Relaxed structures from a DFT study of interstitial H near the interface of SiO2 on Si(001) (model 2)

They can include metastable forms and reference structures, such as a clean host or a free molecule. Learned potentials proposed many of the starting structures, and made any amorphous part.

A periodic cell (H13O168Si334, net moment 1 μB), relaxed in HSE06:
515
Lattice="12.1738 12.1738 0 -12.1738 12.1738 0 0.0833 -0.0539 29.9199" pbc="T T T"
H -0.066 8.133 0.046
H -3.88 10.838 0.121
H -0.057 20.354 0.083
Si -3.143 7.002 0.248
Si -3.107 19.132 0.231
Si 7.028 10.752 0.552
Si 4.101 5.248 0.68
O 7.846 7.931 0.688
O -4.303 8.072 0.653
Si 4.089 17.443 0.686
Si -6.015 10.529 0.787
Si -11.238 12.574 0.84
Si 1.017 12.599 0.832
O -3.558 17.754 0.946
O -3.67 5.692 1.037
Si -2.141 3.049 1.104
O 3.849 6.792 1.078
Si -1.02 7.75 1.1
H -8.668 13.479 1.061
Si -2.139 15.189 1.09
O 3.876 18.989 1.099
Si -1.018 19.939 1.119
Si 0.011 4.103 1.238
O -10.131 11.429 1.2
O 2.118 11.443 1.172
H 3.532 13.415 1.166
Si -7.27 13.955 1.238
Si 0.001 16.271 1.225
Si -1.142 11.656 1.287
Si 10.903 11.655 1.284
Si 4.919 13.938 1.251
O 2.987 9.096 1.914
Si -4.932 8.834 1.982
Si 7.308 8.846 1.956
O 2.962 21.273 1.957
Si 6.151 12.225 2.232
Si 1.121 2.336 2.309
Si -3.466 4.628 2.26
Si -6.179 12.236 2.333
Si 1.138 14.525 2.303
Si -3.444 16.772 2.251
Si 3.534 7.644 2.433
Si -2.263 13.306 2.447
Si -7.443 15.943 2.389
Si 4.733 15.944 2.382
Si -0.133 6.071 2.483
Si -1.173 9.652 2.471
Si -9.686 10.565 2.511
Si 2.533 10.562 2.482
Si 9.911 13.35 2.493
Si -0.134 18.24 2.48
Si 3.53 19.823 2.459
Si -1.198 21.838 2.492
Si 5.583 7.999 3.518
Si -5.441 16.447 3.548
Si -6.602 7.966 3.564
Si -3.159 9.211 3.609
Si 9.017 9.191 3.638
Si 4.365 11.494 3.64
Si -4.263 12.81 3.612
Si 6.725 16.443 3.566
Si 2.944 3.007 3.693
Si 1.783 6.678 3.72
Si -7.911 11.52 3.737
Si 7.929 12.837 3.652
Si 2.955 15.186 3.692
Si 1.778 18.842 3.724
Si -1.908 5.461 3.841
Si 0.637 10.222 3.836
Si -1.909 17.633 3.838
Si -0.536 1.818 3.887
Si -0.545 13.98 3.855
Si 0.608 22.395 3.862
Si -6.063 6.105 4.943
Si 6.125 6.124 4.906
Si -2.553 7.365 5.038
Si 4.939 9.708 5.033
Si -3.695 10.997 5.023
Si 8.483 10.995 5.033
Si 3.673 13.34 4.983
Si -8.55 13.367 5.05
Si -4.872 14.635 4.979
Si 7.298 14.646 5.008
Si 2.378 4.839 5.061
Si -7.251 9.704 5.051
Si 0.036 12.109 5.123
Si 2.38 17.007 5.069
Si -2.546 19.526 5.056
Si 0.028 24.287 5.149
Si -1.21 3.658 5.172
Si 1.215 8.432 5.18
Si -1.212 15.818 5.155
Si 1.206 20.596 5.186
Si 4.283 5.478 6.311
Si 4.273 17.64 6.337
Si -4.322 6.705 6.416
Si -0.689 7.892 6.431
Si 3.098 9.092 6.411
Si -5.478 10.36 6.417
Si 6.699 10.357 6.419
Si -1.848 11.541 6.402
Si 10.321 11.54 6.419
Si 1.882 12.738 6.414
Si -6.692 14.008 6.36
Si 5.477 14.001 6.363
Si -3.075 15.199 6.421
Si 9.103 15.208 6.436
Si -4.326 18.875 6.413
Si -0.687 20.057 6.446
Si 3.086 21.26 6.425
Si 0.607 4.274 6.499
Si -10.324 12.752 6.465
Si 0.603 16.435 6.491
Si 3.674 7.269 7.748
Si -6.086 12.188 7.744
Si 6.086 12.183 7.746
Si -7.295 15.836 7.721
Si 4.871 15.824 7.733
Si 1.224 2.411 7.802
Si -3.677 4.875 7.771
Si -0.044 6.096 7.818
Si -4.902 8.531 7.775
Si 7.274 8.527 7.776
Si -1.247 9.731 7.78
Si -9.706 10.919 7.786
Si 2.473 10.921 7.771
Si -2.443 13.366 7.76
Si 9.727 13.369 7.771
Si 1.242 14.567 7.774
Si -3.681 17.04 7.762
Si -0.044 18.255 7.821
Si 3.666 19.439 7.762
Si -1.245 21.9 7.789
Si -0.609 1.782 9.136
Si 3.063 3.039 9.119
Si 1.825 6.716 9.118
Si -6.718 7.916 9.136
Si 5.457 7.914 9.133
Si -3.072 9.12 9.126
Si 9.102 9.116 9.13
Si 0.613 10.331 9.109
Si -7.89 11.572 9.122
Si 4.281 11.57 9.12
Si -4.259 12.756 9.11
Si 7.911 12.756 9.115
Si -0.598 13.947 9.116
Si 3.057 15.203 9.123
Si -5.491 16.424 9.127
Si 6.682 16.423 9.128
Si 1.819 18.882 9.127
Si 0.61 22.503 9.122
Si -1.861 5.462 9.159
Si -1.865 17.628 9.154
Si -1.241 3.603 10.471
Si 2.437 4.876 10.453
Si -6.08 6.099 10.475
Si 6.095 6.099 10.475
Si -2.453 7.318 10.489
Si 1.22 8.536 10.501
Si -7.31 9.758 10.488
Si 4.863 9.755 10.485
Si -3.653 10.945 10.488
Si 8.521 10.944 10.489
Si 0.014 12.13 10.505
Si -8.511 13.377 10.492
Si 3.659 13.372 10.493
Si -4.891 14.561 10.461
Si 7.283 14.563 10.464
Si -1.236 15.767 10.459
Si 2.434 17.043 10.456
Si -2.453 19.485 10.489
Si 1.217 20.705 10.508
Si 0.013 24.306 10.512
Si 0.598 4.25 11.781
Si 4.269 5.481 11.81
Si -4.268 6.73 11.848
Si -0.632 7.938 11.847
Si -5.484 10.369 11.836
Si 6.689 10.367 11.833
Si -3.061 15.128 11.805
Si 9.109 15.133 11.813
Si 0.594 16.42 11.782
Si 4.268 17.655 11.809
Si -4.268 18.901 11.848
Si -9.135 9.187 11.86
Si 3.038 9.186 11.859
Si -1.815 11.498 11.864
Si 10.357 11.499 11.868
Si -10.32 12.738 11.87
Si 1.851 12.734 11.869
Si -6.692 13.962 11.862
Si 5.479 13.962 11.861
Si -0.635 20.108 11.85
Si 1.245 2.442 13.126
Si -3.678 4.824 13.083
Si -0.054 6.07 13.119
Si 3.684 7.335 13.129
Si 1.243 14.612 13.126
Si -3.676 16.992 13.079
Si -0.055 18.239 13.121
Si 3.685 19.51 13.129
Si -4.827 8.602 13.208
Si 7.347 8.601 13.206
Si -2.467 13.303 13.198
Si 9.707 13.306 13.201
Si -7.272 15.83 13.163
Si 4.9 15.83 13.162
Si -1.195 9.719 13.315
Si -9.747 10.943 13.341
Si 2.426 10.941 13.34
Si -6.145 12.124 13.258
Si 6.028 12.123 13.253
Si -1.195 21.893 13.315
Si -0.577 1.792 14.433
Si -1.904 5.42 14.449
Si 1.798 6.739 14.364
Si -0.58 13.961 14.431
Si -1.906 17.589 14.449
Si 1.799 18.913 14.361
Si 3.08 3.036 14.481
Si -6.66 7.96 14.496
Si 5.515 7.959 14.494
Si 3.079 15.21 14.477
Si -5.432 16.432 14.514
Si 6.737 16.438 14.513
Si -4.304 12.684 14.585
Si 7.867 12.687 14.582
Si -3.042 9.164 14.688
Si 9.132 9.163 14.686
Si -7.912 11.498 14.742
Si 4.263 11.496 14.737
Si 0.599 10.342 14.757
Si 0.599 22.518 14.757
Si 2.543 4.981 15.666
Si 2.546 17.156 15.663
Si -1.203 3.594 15.759
Si -5.82 6.203 15.792
Si -2.774 7.109 15.845
Si -4.774 14.606 15.836
Si 7.396 14.612 15.83
Si -1.204 15.762 15.758
Si -5.817 18.375 15.788
Si -2.775 19.282 15.843
Si -8.513 13.46 15.945
Si 3.663 13.457 15.938
Si -0.022 0.147 15.999
Si 1.157 8.343 15.961
Si -0.023 12.317 15.997
Si 1.158 20.518 15.958
Si -7.316 9.565 16.103
Si 4.858 9.564 16.099
Si -3.687 10.979 16.142
Si 8.486 10.981 16.134
O -4.306 6.653 16.408
O -4.306 18.827 16.407
Si 0.612 4.48 16.925
Si 0.614 16.653 16.915
Si 4.229 6.032 16.993
Si 4.226 18.208 16.997
Si -0.693 7.28 17.106
Si -0.691 19.451 17.1
Si -2.067 12.439 17.225
Si 10.099 12.45 17.213
Si -6.613 14.159 17.177
Si 5.56 14.162 17.171
Si -2.822 14.763 17.165
Si 9.345 14.772 17.16
Si 3.211 8.212 17.27
Si -10.384 13.1 17.331
Si 1.793 13.096 17.32
Si 3.209 20.389 17.273
Si -5.429 9.962 17.53
Si 6.748 9.96 17.519
O -0.061 5.844 17.562
O -0.059 18.015 17.555
O -6.85 15.516 18.04
O 5.313 15.513 18.04
H -10.009 11.976 18.223
H 2.162 11.972 18.215
O -6.174 13.023 18.241
O 6.01 13.025 18.229
Si 1.468 3.018 18.498
O -0.845 8.055 18.515
Si 1.467 15.185 18.482
O -0.841 20.225 18.509
O -3.054 3.356 18.621
O -3.046 15.525 18.625
Si 4.282 4.409 18.665
Si 4.275 16.581 18.668
O 2.999 8.489 18.881
O 3.001 20.676 18.882
O 2.907 3.615 18.995
Si -6.153 11.612 19.009
Si 6.024 11.611 18.99
O 2.897 15.79 19
O 9.96 10.165 19.129
O -2.225 10.156 19.16
Si -4.889 8.404 19.344
Si 7.284 8.409 19.337
O -3.338 7.863 19.429
Si -1.663 11.653 19.384
Si 10.506 11.666 19.367
O -3.337 20.048 19.412
O -5.912 7.135 19.486
O 6.267 7.135 19.491
Si -1.916 8.633 19.548
Si -1.916 20.818 19.529
O -7.629 11.372 19.639
O 4.537 11.359 19.59
O 0.514 2.975 19.806
O -0.096 11.698 19.842
O 0.492 15.121 19.773
O -0.097 23.909 19.814
O 4.89 4.943 20.062
O 4.887 17.114 20.065
O -5.092 11.698 20.233
O 7.069 11.702 20.227
Si -3.258 15.372 20.226
Si 8.913 15.375 20.223
Si 2.952 8.312 20.49
H 7.059 9.23 20.547
O -4.267 14.148 20.506
O 7.904 14.151 20.504
Si 2.948 20.49 20.491
Si 5.398 6.361 20.637
H -5.117 9.223 20.555
O -2.514 12.238 20.632
O 9.651 12.231 20.622
Si 5.393 18.535 20.634
O -9.83 12.19 20.813
O 2.348 12.193 20.785
O -1.842 2.87 20.909
Si 3.672 11.261 20.945
O -1.842 15.045 20.921
O 1.453 20.076 20.943
O -3.902 4.494 20.965
O 4.09 7.26 20.989
O 1.46 7.894 20.95
O -1.181 8.636 20.974
Si -8.505 11.26 20.985
Si -4.038 12.632 21.01
Si 8.128 12.633 21.003
O -3.903 16.665 20.964
O 4.082 19.431 20.984
O -1.188 20.831 20.958
Si -11.415 12.115 21.148
Si -0.265 2.763 21.192
O -8.92 9.724 21.201
O 3.257 9.728 21.185
Si 0.773 12.11 21.158
Si -0.262 14.931 21.175
Si 0.044 7.903 21.735
O 0.201 13.496 21.749
Si 0.03 20.082 21.713
O 0.194 1.322 21.755
O -0.455 18.548 21.8
O -5.84 5.993 21.909
O -0.436 6.372 21.855
O -5.841 18.157 21.913
O 4.587 11.712 22.188
O 0.603 23.14 22.241
O 0.085 3.842 22.32
O 0.661 10.989 22.286
O -7.612 11.691 22.252
O 0.117 16.027 22.278
Si -4.81 16.953 22.289
Si 7.371 16.97 22.291
H 7.947 12.493 22.449
H -4.221 12.491 22.455
O -5.569 15.583 22.727
O 6.614 15.605 22.746
Si -0.16 17.459 22.939
Si -0.153 5.277 22.992
O 0.143 8.645 23.18
O 0.108 20.81 23.167
Si 0.021 22.39 23.526
O -3.89 5.241 23.56
Si 0.065 10.221 23.555
O -3.906 17.38 23.571
O 1.191 5.73 23.738
Si 4.631 12.174 23.727
O 4.995 13.739 23.711
O 1.165 17.939 23.701
O -1.457 10.747 23.765
O 10.688 10.749 23.774
Si -7.551 12.171 23.788
O -7.166 13.732 23.75
O -1.347 17.482 24.017
O -1.334 5.316 24.078
Si -6.007 14.793 24.072
Si 6.113 14.83 24.076
O -9.009 11.927 24.442
O 3.18 11.883 24.372
Si -2.747 4.817 24.634
O 5.732 11.39 24.592
Si -2.733 16.972 24.619
O -6.446 11.387 24.656
O -2.631 3.205 24.757
O 8.211 10.641 24.772
O -4.777 13.993 24.768
O 7.324 14.063 24.842
O -2.593 15.364 24.756
O 0.938 22.72 24.818
O 6.339 8.875 24.95
O 0.988 10.52 24.861
O -3.943 10.664 24.892
O 3.321 5.118 24.958
O 5.657 6.332 24.974
O -5.812 8.889 25.017
Si -2.403 11.104 25.031
Si 9.723 11.115 25.017
O 5.441 15.925 25.04
O 5.626 18.533 24.964
O -6.582 15.888 25.097
O 3.227 17.461 25.052
Si 1.746 5.322 25.181
O -2.443 12.721 25.218
O 9.651 12.732 25.206
Si 1.636 17.579 25.186
Si 6.734 10.391 25.341
Si -5.437 10.404 25.425
Si -3.299 14.082 25.43
Si 8.829 14.108 25.447
Si 4.814 5.054 25.495
Si -9.812 10.972 25.457
Si 2.426 10.98 25.468
Si 4.74 17.286 25.497
O 1.06 3.912 25.62
O 0.992 16.141 25.604
O -8.947 9.647 25.792
Si -6.139 7.6 25.912
Si 6.082 7.596 25.881
O 3.308 9.689 25.887
O -3.012 5.491 26.087
O -2.963 17.65 26.074
O 1.438 6.534 26.207
O -1.753 10.179 26.183
O 10.309 10.223 26.226
O 1.182 18.775 26.179
O 2.953 14.682 26.548
O -9.234 14.552 26.665
O -4.759 19.443 26.73
O 0.471 1.524 26.848
Si 1.41 2.865 26.811
O -4.846 7.235 26.805
O 2.258 11.813 26.839
O 0.508 13.73 26.839
Si 1.412 15.096 26.773
O -7.374 7.902 26.905
O 4.887 7.9 26.921
O -10.042 11.702 26.875
O 6.665 10.558 26.968
O -3.42 14.373 27.012
O 8.773 14.395 27.032
O 4.762 5.105 27.111
O -5.556 10.559 27.057
O 4.756 17.328 27.111
Si -8.531 8.971 27.208
H 3.653 14.811 27.193
Si -3.919 6.021 27.319
Si 3.763 8.985 27.282
H -8.524 14.811 27.256
Si -3.869 18.221 27.288
O -0.036 8.445 27.377
Si -0.875 9.832 27.477
O -0.219 20.665 27.494
Si 1.188 7.37 27.566
Si 1.017 19.586 27.569
Si -1.074 22.055 27.579
Si -11.259 12.366 27.692
Si 1.007 12.406 27.66
O 0 11.156 27.79
O -4.844 17.023 27.791
O 7.306 16.964 27.802
O 2.36 20.438 27.877
O -0.168 23.361 27.886
O 2.494 8.251 27.951
O -6.632 15.08 28.137
O 5.409 15.089 28.111
O 1.136 3.671 28.168
O -7.903 10.075 28.209
O 1.17 15.875 28.151
Si -6.368 16.681 28.176
Si 5.764 16.677 28.171
O 4.44 10.044 28.312
O -6.796 12.471 28.306
O 5.499 12.467 28.289
Si -6.499 10.871 28.373
Si 5.843 10.872 28.357
O -2.622 12.355 28.435
O 9.288 12.346 28.534
Si -3.245 13.847 28.513
O -3.004 18.782 28.541
O -3.051 6.579 28.573
Si 8.869 13.907 28.552
O 0.944 6.257 28.728
O -1.941 9.749 28.701
O 0.86 18.446 28.725
O -2.199 21.977 28.764
Si -6.272 13.801 29.074
Si 5.854 13.845 29.065
O -10.883 12.872 29.186
O 1.344 12.894 29.17
Si 1.311 4.77 29.314
O -4.668 13.733 29.264
O 7.446 13.999 29.302
Si 1.285 16.973 29.306
O -2.321 2.676 29.417
O -2.366 14.87 29.402
Si -2.447 11.103 29.473
Si 9.388 11.105 29.607
O -6.696 17.31 29.617
O 5.458 17.307 29.616
O 2.876 4.702 29.779
O 2.843 16.946 29.794
